Relaxed point defects in Zr5BN4 (I4/m)

Each is one defect in a periodic cell, named by the atoms that it adds and removes. Nearby atoms may have rearranged, and its site needn't be the most stable one. Unless it was free, the lattice is the bulk crystal's, which may come from another functional.

S in place of one N atom (B8N31SZr40), relaxed in r2SCAN:
80
Lattice="-7.3602 7.3602 0 7.3602 0 9.2579 14.7204 14.7204 18.5157" pbc="T T T"
N -1.479 4.43 2.328
Zr -5.137 8.081 2.332
Zr 1.47 2.933 4.64
B 3.676 3.679 4.627
N -2.217 6.614 4.629
Zr -0.013 7.38 4.638
Zr -2.952 8.826 4.629
N 0.746 5.147 4.674
N 4.432 1.464 6.941
Zr 3.671 3.677 6.938
Zr 0.733 5.143 6.934
N 2.93 5.891 6.944
B 0.006 7.361 6.946
Zr 2.223 8.081 6.926
Zr -0.727 9.58 6.942
N -1.479 11.79 6.93
N 6.6 2.211 9.258
Zr 5.775 4.36 9.258
Zr 2.937 5.9 9.258
N 5.135 6.612 9.258
N 2.239 8.074 9.258
Zr 4.414 8.821 9.258
Zr 1.515 10.146 9.258
B 3.682 11.039 9.258
S 0.763 12.515 9.258
N 8.828 2.914 11.581
Zr 5.14 6.629 11.576
B 7.359 7.364 11.584
N 4.431 8.821 11.576
Zr 6.622 9.59 11.591
Zr 3.676 11.04 11.574
N 5.897 11.795 11.571
N 2.942 13.263 11.584
Zr 2.219 15.451 11.574
Zr 8.087 5.146 11.739
N 8.107 12.507 13.842
Zr 10.32 5.904 13.896
N 9.58 8.112 13.886
N 6.604 9.577 13.888
Zr 8.83 10.293 13.876
B 11.036 11.039 13.889
Zr 5.888 11.763 13.876
N 5.143 13.974 13.887
Zr 4.409 16.186 13.887
Zr 8.087 12.506 16.035
Zr 12.5 6.629 16.197
N 11.791 8.821 16.197
N 8.828 10.274 16.193
Zr 11.037 11.04 16.199
N 10.302 13.263 16.19
B 7.359 14.724 16.19
Zr 9.579 15.451 16.2
Zr 6.622 16.95 16.183
N 5.897 19.156 16.202
Zr 14.671 7.506 18.516
N 13.956 9.605 18.516
Zr 13.274 11.757 18.516
Zr 10.474 13.312 18.516
N 12.556 13.984 18.516
Zr 14.708 14.7 18.516
N 9.575 15.485 18.516
Zr 11.771 16.189 18.516
Zr 8.814 17.677 18.516
B 11.002 18.388 18.516
N 8.11 19.864 18.516
N 16.178 10.289 20.828
Zr 15.453 12.503 20.84
Zr 12.509 13.994 20.847
B 14.726 14.721 20.828
N 11.792 16.184 20.833
Zr 13.993 16.94 20.831
Zr 11.031 18.398 20.836
N 10.29 20.611 20.829
Zr 17.681 13.264 23.135
Zr 14.707 14.74 23.135
N 16.94 15.473 23.146
N 13.965 16.938 23.143
Zr 13.248 19.123 23.156
Zr 19.869 13.994 25.442
N 16.178 17.65 25.462
